Relaxed crystal structures

Cs10Ag5F16 (I4/m), relaxed in r2SCAN:
{"group": "I4/m", "cell": {"a": 9.902, "c": 14.696}, "sites": [["Ag", "2a", 0, 0, 0], ["Ag", "8h", 0.2162, 0.402, 0], ["Cs", "4e", 0, 0, 0.3553], ["Cs", "16i", 0.2014, 0.4161, 0.3555], ["F", "4e", 0, 0, 0.1696], ["F", "16i", 0.2221, 0.4016, 0.1472], ["F", "8h", 0.113, 0.1838, 0], ["F", "4c", 0, 0.5, 0]]}

Cs12Ag6F19 (P-1), relaxed in r2SCAN:
{"group": "P-1", "cell": {"a": 9.874, "b": 12.38, "c": 10.124, "alpha": 72.79, "beta": 61.32, "gamma": 109.1}, "sites": [["Ag", "1a", 0, 0, 0], ["Ag", "2i", 0.3304, 0.8163, -0.0028], ["Ag", "2i", 0.643, 0.664, -0.0039], ["Ag", "1c", 0, 0.5, 0], ["Cs", "2i", 0.5112, 0.6926, 0.7098], ["Cs", "2i", 0.8919, 0.5605, 0.685], ["Cs", "2i", 0.2069, 0.3725, 0.712], ["Cs", "2i", 0.5155, 0.1887, 0.7202], ["Cs", "2i", 0.8636, 0.0473, 0.7136], ["Cs", "2i", 0.1834, 0.877, 0.704], ["F", "2i", 0.1449, 0.9037, 0.0012], ["F", "2i", 0.1712, 0.1545, 0.0048], ["F", "2i", 0.8384, 0.5847, -0.0103], ["F", "1d", 0.5, 0, 0], ["F", "2i", 0.7762, 0.8543, 0.3369], ["F", "2i", 0.1315, 0.6874, 0.2871], ["F", "2i", 0.4772, 0.0668, 0.2929], ["F", "2i", 0.4436, 0.5443, 0.2849], ["F", "2i", 0.1675, 0.2138, 0.2936], ["F", "2i", 0.7845, 0.3635, 0.3257]]}

Cs13Ag5F19 (P-1), relaxed in r2SCAN:
{"group": "P-1", "cell": {"a": 10.095, "b": 12.444, "c": 10.146, "alpha": 74.77, "beta": 62.15, "gamma": 111.58}, "sites": [["Ag", "1a", 0, 0, 0], ["Ag", "2i", 0.3239, 0.8169, -0.0091], ["Ag", "2i", 0.6308, 0.6666, -0.0084], ["Cs", "1c", 0, 0.5, 0], ["Cs", "2i", 0.5258, 0.6995, 0.6946], ["Cs", "2i", 0.8964, 0.5687, 0.6634], ["Cs", "2i", 0.2185, 0.3666, 0.7166], ["Cs", "2i", 0.5093, 0.1836, 0.7335], ["Cs", "2i", 0.8561, 0.0444, 0.7219], ["Cs", "2i", 0.1757, 0.8838, 0.695], ["F", "2i", 0.1378, 0.9001, -0.0028], ["F", "2i", 0.1732, 0.1533, 0.0081], ["F", "2i", 0.7882, 0.5717, -0.0164], ["F", "1d", 0.5, 0, 0], ["F", "2i", 0.7866, 0.8565, 0.329], ["F", "2i", 0.1196, 0.6826, 0.2714], ["F", "2i", 0.4814, 0.0698, 0.2914], ["F", "2i", 0.4453, 0.5498, 0.2814], ["F", "2i", 0.1696, 0.2044, 0.2991], ["F", "2i", 0.762, 0.3383, 0.364]]}

Cs12Ag6F19 (P1), relaxed in r2SCAN:
{"group": "P1", "cell": {"a": 10.06, "b": 12.335, "c": 10.024, "alpha": 75.56, "beta": 62.05, "gamma": 113}, "sites": [["Ag", "1a", 0, 0, 0], ["Ag", "1a", 0.3311, 0.8376, -0.0036], ["Ag", "1a", 0.6354, 0.6405, 0.0022], ["Ag", "1a", -0.0023, 0.5016, 0], ["Ag", "1a", 0.3597, 0.3588, 0.0039], ["Ag", "1a", 0.6533, 0.1615, 0.0033], ["Cs", "1a", 0.5154, 0.7061, 0.7116], ["Cs", "1a", 0.8887, 0.5568, 0.6816], ["Cs", "1a", 0.2014, 0.3679, 0.7183], ["Cs", "1a", 0.515, 0.2083, 0.7051], ["Cs", "1a", 0.8637, 0.0268, 0.7149], ["Cs", "1a", 0.1781, 0.871, 0.7069], ["Cs", "1a", 0.4796, 0.297, 0.2932], ["Cs", "1a", 0.1208, 0.4565, 0.3106], ["Cs", "1a", 0.7897, 0.6303, 0.2887], ["Cs", "1a", 0.4821, 0.7885, 0.2861], ["Cs", "1a", 0.1161, 0.9593, 0.2971], ["Cs", "1a", 0.819, 0.1293, 0.2905], ["F", "1a", 0.1612, 0.9156, -0.0023], ["F", "1a", 0.8384, 0.085, 0.0003], ["F", "1a", 0.1746, 0.1665, 0.0023], ["F", "1a", 0.8319, 0.8313, -0.0023], ["F", "1a", 0.4769, 0.7388, 0.007], ["F", "1a", 0.8274, 0.5731, -0.0086], ["F", "1a", 0.1606, 0.4242, 0.012], ["F", "1a", 0.7745, 0.8617, 0.334], ["F", "1a", 0.2214, 0.1393, 0.6652], ["F", "1a", 0.1319, 0.7166, 0.2913], ["F", "1a", 0.5322, 0.9665, 0.7013], ["F", "1a", 0.4379, 0.5188, 0.3168], ["F", "1a", 0.856, 0.7837, 0.6876], ["F", "1a", 0.7883, 0.3723, 0.3167], ["F", "1a", 0.2063, 0.6292, 0.6839], ["F", "1a", 0.1648, 0.2272, 0.2925], ["F", "1a", 0.5525, 0.4681, 0.7161], ["F", "1a", 0.4589, 0.0467, 0.2811], ["F", "1a", 0.8329, 0.2844, 0.7258]]}

Cs12Ag6F19 (P1), relaxed in HSE06:
{"group": "P1", "cell": {"a": 10.145, "b": 12.538, "c": 10.236, "alpha": 74.91, "beta": 61.9, "gamma": 111.99}, "sites": [["Ag", "1a", 0, 0, 0], ["Ag", "1a", 0.3388, 0.8388, -0.0054], ["Ag", "1a", 0.649, 0.6479, 0.0022], ["Ag", "1a", -0.0036, 0.5007, 0.0005], ["Ag", "1a", 0.3515, 0.3491, 0.0041], ["Ag", "1a", 0.6613, 0.1669, 0.0008], ["Cs", "1a", 0.5206, 0.704, 0.712], ["Cs", "1a", 0.8964, 0.5649, 0.6748], ["Cs", "1a", 0.2011, 0.3684, 0.7198], ["Cs", "1a", 0.5183, 0.207, 0.7001], ["Cs", "1a", 0.867, 0.0234, 0.7133], ["Cs", "1a", 0.1823, 0.8728, 0.7054], ["Cs", "1a", 0.4753, 0.3004, 0.2995], ["Cs", "1a", 0.1268, 0.4568, 0.3071], ["Cs", "1a", 0.7944, 0.6316, 0.2894], ["Cs", "1a", 0.4813, 0.7834, 0.2905], ["Cs", "1a", 0.1207, 0.9586, 0.2928], ["Cs", "1a", 0.8206, 0.1283, 0.2928], ["F", "1a", 0.1522, 0.919, -0.0033], ["F", "1a", 0.8458, 0.0799, 0.0016], ["F", "1a", 0.1665, 0.1588, 0.0008], ["F", "1a", 0.8385, 0.8394, -0.0007], ["F", "1a", 0.4786, 0.7249, 0.0089], ["F", "1a", 0.8232, 0.5703, -0.009], ["F", "1a", 0.1596, 0.4236, 0.0117], ["F", "1a", 0.7737, 0.8606, 0.3387], ["F", "1a", 0.2234, 0.1385, 0.6642], ["F", "1a", 0.1383, 0.7186, 0.2867], ["F", "1a", 0.5383, 0.9674, 0.7029], ["F", "1a", 0.4374, 0.5188, 0.3354], ["F", "1a", 0.8813, 0.7984, 0.6699], ["F", "1a", 0.7891, 0.3744, 0.3177], ["F", "1a", 0.2095, 0.6329, 0.6838], ["F", "1a", 0.1658, 0.2239, 0.2902], ["F", "1a", 0.5547, 0.4621, 0.7198], ["F", "1a", 0.4696, 0.0568, 0.2737], ["F", "1a", 0.8345, 0.2886, 0.7282]]}

Cs12Ag6F19 (P21/m), relaxed in r2SCAN:
{"group": "P2_1/m", "cell": {"a": 11.463, "b": 12.539, "c": 11.911, "beta": 90.99}, "sites": [["Ag", "2e", 0.2507, 0.75, 0.2219], ["Ag", "4f", 0.2589, 0.1009, 0.2028], ["Ag", "2e", 0.7558, 0.75, 0.2913], ["Ag", "4f", 0.7547, 0.0786, 0.2816], ["Cs", "2e", 0.1499, 0.75, 0.5112], ["Cs", "4f", 0.1703, 0.0825, 0.4814], ["Cs", "2e", 0.4969, 0.75, 0.6529], ["Cs", "4f", 0.5066, 0.0809, 0.6712], ["Cs", "2e", 0.6611, 0.75, 0.0235], ["Cs", "4f", 0.6655, 0.0809, 0.0118], ["Cs", "2e", 0.0117, 0.75, 0.8363], ["Cs", "4f", 0.0133, 0.0825, 0.8333], ["F", "2e", 0.1525, 0.75, 0.0711], ["F", "2e", 0.3385, 0.75, 0.3729], ["F", "2e", 0.4392, 0.75, 0.1304], ["F", "4f", 0.1341, 0.0886, 0.0524], ["F", "4f", 0.4463, 0.09, 0.1451], ["F", "2e", 0.2669, 0.75, 0.7897], ["F", "4f", 0.2749, 0.0869, 0.7976], ["F", "2e", 0.6482, 0.75, 0.4496], ["F", "4f", 0.6514, 0.0729, 0.4428], ["F", "2e", 0.7823, 0.75, 0.6966], ["F", "4f", 0.7631, 0.0795, 0.7617], ["F", "2e", 0.9452, 0.75, 0.3577], ["F", "4f", 0.9473, 0.0766, 0.3474]]}
